Relaxed structures: I41/a CaWO4(101) on P63mc ZnO(10-10)

2 cells of CaWO4(101) on 4 of ZnO(10-10), with [010] along [0001]; the film is strained by +4.2% and −0.4% in the plane and −1.1% along its normal. The learned potential PET-MAD placed the film on the substrate, for up to three pairs of terminations. DFT then relaxed up to 6 Å on each side of the interface, with the rest of the substrate held and the rest of the film rigid, and the same atoms of each slab alone.

The interface (16 Ca, 128 O, 16 W and 64 Zn atoms), relaxed in r2SCAN+rVV10:
224
Lattice="0 5.2019 0 -12.9282 0 0 0 0 53.76" pbc="T T F"
O -11.315 3.217 6.987
O -8.083 3.217 6.987
O -4.851 3.217 6.987
O -1.619 3.217 6.987
Zn -11.319 5.027 7.311
Zn -8.087 5.027 7.311
Zn -4.855 5.027 7.311
Zn -1.623 5.027 7.311
Zn -9.699 2.608 7.789
Zn -6.467 2.608 7.789
Zn -3.235 2.608 7.789
Zn -0.003 2.608 7.789
O -9.703 0.644 7.916
O -6.471 0.644 7.916
O -3.239 0.644 7.916
O -0.007 0.644 7.916
O -9.697 3.235 9.746
O -6.465 3.235 9.746
O -3.233 3.235 9.746
O -0.001 3.235 9.746
Zn -9.698 5.194 9.819
Zn -6.465 5.194 9.819
Zn -3.233 5.194 9.819
Zn -0.002 5.194 9.819
O -11.313 0.644 10.695
O -8.081 0.644 10.695
O -4.849 0.644 10.695
O -1.617 0.644 10.695
Zn -11.313 2.624 10.663
Zn -8.081 2.624 10.663
Zn -4.849 2.624 10.663
Zn -1.617 2.624 10.663
Zn -11.312 0.002 12.549
Zn -8.08 0.002 12.549
Zn -4.848 0.002 12.549
Zn -1.616 0.002 12.549
O -11.312 3.228 12.549
O -8.08 3.228 12.549
O -4.848 3.228 12.549
O -1.616 3.228 12.549
O -9.696 0.627 13.482
O -6.464 0.627 13.482
O -3.232 0.627 13.482
O 0 0.627 13.482
Zn -9.696 2.603 13.482
Zn -6.464 2.603 13.482
Zn -3.232 2.603 13.482
Zn 0 2.603 13.482
Zn -9.696 0.002 15.348
Zn -6.464 0.002 15.348
Zn -3.232 0.002 15.348
Zn 0 0.002 15.348
O -9.696 3.228 15.348
O -6.464 3.228 15.348
O -3.232 3.228 15.348
O 0 3.228 15.348
O -11.312 0.627 16.281
O -8.08 0.627 16.281
O -4.848 0.627 16.281
O -1.616 0.627 16.281
Zn -11.312 2.603 16.281
Zn -8.08 2.603 16.281
Zn -4.848 2.603 16.281
Zn -1.616 2.603 16.281
Zn -11.312 0.002 18.147
Zn -8.08 0.002 18.147
Zn -4.848 0.002 18.147
Zn -1.616 0.002 18.147
O -11.312 3.228 18.147
O -8.08 3.228 18.147
O -4.848 3.228 18.147
O -1.616 3.228 18.147
O -9.696 0.627 19.08
O -6.464 0.627 19.08
O -3.232 0.627 19.08
O 0 0.627 19.08
Zn -9.696 2.603 19.08
Zn -6.464 2.603 19.08
Zn -3.232 2.603 19.08
Zn 0 2.603 19.08
Zn -9.696 0.002 20.946
Zn -6.464 0.002 20.946
Zn -3.232 0.002 20.946
Zn 0 0.002 20.946
O -9.696 3.228 20.946
O -6.464 3.228 20.946
O -3.232 3.228 20.946
O 0 3.228 20.946
O -11.312 0.627 21.879
O -8.08 0.627 21.879
O -4.848 0.627 21.879
O -1.616 0.627 21.879
Zn -11.312 2.603 21.879
Zn -8.08 2.603 21.879
Zn -4.848 2.603 21.879
Zn -1.616 2.603 21.879
Zn -11.368 0.013 23.736
Zn -8.033 0.011 23.725
O -11.341 3.246 23.729
O -8.079 3.243 23.744
Zn -4.868 5.201 23.75
Zn -1.573 5.178 23.738
O -4.812 3.22 23.759
O -1.627 3.198 23.78
O -9.697 0.697 24.489
O -3.209 0.609 24.619
Zn -6.456 2.587 24.634
Zn -9.721 2.651 24.647
O -6.461 0.624 24.697
Zn -12.91 2.562 24.67
Zn -3.237 2.576 24.731
O -0.012 0.59 24.753
Zn -9.672 0.109 26.309
Zn -3.218 5.088 26.412
O -12.909 3.163 26.544
O -6.424 3.257 26.478
O -9.781 3.352 26.515
Zn -6.517 0.034 26.657
O -3.236 3.074 26.746
Zn -12.846 5.138 26.695
Zn -1.528 2.215 27.244
O -11.176 0.715 27.347
O -8.175 0.852 27.348
Zn -8.103 2.764 27.266
O -4.781 0.437 27.368
Zn -4.99 2.312 27.403
O -1.66 0.297 27.536
Zn -11.335 2.637 27.54
O -7.944 3.954 29.004
Ca -9.645 0.61 29.182
O -1.103 2.467 29.18
Ca -3.15 4.038 29.16
O -5.359 2.909 29.361
O -11.044 2.827 29.634
O -12.094 0.238 29.748
O -4.601 0.301 30.124
W -6.911 3.208 30.249
W -0.577 1.132 30.277
O -7.912 1.742 30.503
O -1.831 5.116 30.69
O -2.997 2.437 31.13
O -9.665 4.708 31.185
W -10.972 3.527 31.329
W -4.184 1.149 31.58
O -6.836 4.285 31.673
O -0.091 1.945 31.797
O -5.724 1.916 32.131
O -12.271 4.379 32.242
O -10.286 2.26 32.385
Ca -8.172 0.863 32.616
Ca -1.662 3.655 32.641
O -3.745 5.015 32.715
Ca -11.932 0.99 33.766
O -3.392 2.26 33.825
Ca -5.491 3.636 33.772
O -9.851 4.859 33.859
O -1.401 0.213 34.197
O -7.866 2.814 34.197
O -6.969 0.191 34.577
O -0.505 2.792 34.577
W -2.838 0.961 34.943
W -9.302 3.562 34.943
O -10.533 2.297 35.293
O -4.069 4.897 35.293
O -5.374 2.28 35.775
O -11.838 4.881 35.775
W -6.597 1.006 36.125
W -0.133 3.607 36.125
O -2.472 1.772 36.495
O -8.936 4.373 36.495
O -8.034 1.744 36.881
O -1.57 4.345 36.881
Ca -10.425 0.971 37.294
O -12.534 2.34 37.269
Ca -3.961 3.572 37.294
O -6.07 4.941 37.269
Ca -1.3 0.994 38.457
O -5.647 2.233 38.485
Ca -7.764 3.595 38.457
O -12.111 4.834 38.485
O -3.69 0.213 38.882
O -10.154 2.814 38.882
O -9.258 0.191 39.262
O -2.794 2.792 39.262
W -5.127 0.961 39.628
W -11.591 3.562 39.628
O -12.822 2.297 39.978
O -6.358 4.897 39.978
O -7.663 2.28 40.46
O -1.199 4.881 40.46
W -8.886 1.006 40.81
W -2.421 3.607 40.81
O -4.76 1.772 41.18
O -11.225 4.373 41.18
O -10.323 1.744 41.566
O -3.859 4.345 41.566
O -1.845 2.334 41.91
O -8.309 4.935 41.91
Ca -12.685 0.956 41.997
Ca -6.221 3.557 41.997
Ca -3.632 0.959 43.157
O -7.94 2.285 43.205
Ca -10.096 3.56 43.157
O -1.476 4.886 43.205
O -5.928 0.149 43.561
O -12.392 2.75 43.561
O -11.5 0.096 44.075
O -5.036 2.697 44.075
W -7.38 0.942 44.252
W -0.916 3.543 44.252
O -2.167 2.287 44.521
O -8.631 4.888 44.521
O -10.053 2.349 45.299
O -3.589 4.95 45.299
W -11.14 0.941 45.63
W -4.676 3.542 45.63
O -7.18 1.645 45.855
O -0.716 4.246 45.855
Ca -1.976 1.007 46.348
Ca -8.441 3.608 46.348
O -12.637 1.538 46.371
O -6.173 4.139 46.371
O -3.815 2.488 46.766
O -10.279 5.089 46.766

The strained slab of I41/a CaWO4(101) alone (16 Ca, 64 O and 16 W atoms), relaxed in r2SCAN+rVV10:
96
Lattice="0 5.2019 0 -12.9282 0 0 0 0 32" pbc="T T F"
O -1.402 2.095 7.116
O -7.867 4.695 7.116
O -11.991 0.437 7.521
Ca -9.725 0.973 7.515
O -5.527 3.039 7.522
Ca -3.261 3.575 7.515
O -4.527 0.329 8.037
O -10.992 2.929 8.036
W -0.56 1.037 8.261
W -7.024 3.637 8.261
O -8.118 2.234 8.58
O -1.654 4.837 8.58
O -3.061 2.303 9.346
O -9.527 4.903 9.345
W -4.31 1.044 9.63
W -10.775 3.644 9.629
O -0.21 1.878 9.814
O -6.676 4.478 9.814
O -5.772 1.834 10.307
O -12.237 4.436 10.307
Ca -8.072 1.016 10.727
O -10.215 2.308 10.687
Ca -1.608 3.618 10.727
O -3.75 4.909 10.687
Ca -11.946 1.02 11.884
Ca -5.482 3.621 11.884
O -3.395 2.243 11.957
O -9.859 4.844 11.957
O -1.385 0.22 12.319
O -7.849 2.821 12.319
O -6.953 0.198 12.699
O -0.489 2.799 12.699
W -2.822 0.968 13.064
W -9.286 3.569 13.064
O -10.517 2.304 13.414
O -4.053 4.905 13.414
O -5.357 2.287 13.897
O -11.822 4.888 13.897
W -6.58 1.013 14.246
W -0.116 3.614 14.246
O -2.455 1.779 14.616
O -8.919 4.38 14.616
O -8.018 1.751 15.002
O -1.554 4.352 15.002
Ca -10.409 0.979 15.415
O -12.518 2.347 15.391
Ca -3.945 3.579 15.415
O -6.054 4.948 15.391
Ca -1.283 1.001 16.579
O -5.63 2.24 16.606
Ca -7.747 3.602 16.579
O -12.094 4.841 16.606
O -3.674 0.22 17.004
O -10.138 2.821 17.004
O -9.242 0.198 17.384
O -2.777 2.799 17.384
W -5.111 0.968 17.749
W -11.575 3.569 17.749
O -12.806 2.304 18.099
O -6.341 4.905 18.099
O -7.646 2.287 18.582
O -1.182 4.888 18.582
W -8.869 1.013 18.931
W -2.405 3.614 18.931
O -4.744 1.779 19.301
O -11.208 4.38 19.301
O -10.307 1.751 19.687
O -3.842 4.352 19.687
O -1.828 2.341 20.031
O -8.292 4.942 20.031
Ca -12.669 0.963 20.119
Ca -6.205 3.564 20.119
Ca -3.615 0.966 21.278
O -7.923 2.292 21.326
Ca -10.08 3.567 21.278
O -1.459 4.893 21.326
O -5.912 0.156 21.683
O -12.376 2.757 21.683
O -11.484 0.103 22.197
O -5.02 2.704 22.197
W -7.364 0.949 22.374
W -0.9 3.55 22.374
O -2.151 2.294 22.643
O -8.615 4.895 22.643
O -10.037 2.356 23.42
O -3.573 4.957 23.42
W -11.123 0.948 23.751
W -4.659 3.549 23.751
O -7.164 1.652 23.976
O -0.7 4.253 23.976
Ca -1.96 1.014 24.469
O -12.621 1.545 24.493
Ca -8.424 3.615 24.469
O -6.156 4.146 24.493
O -3.799 2.495 24.888
O -10.263 5.096 24.888
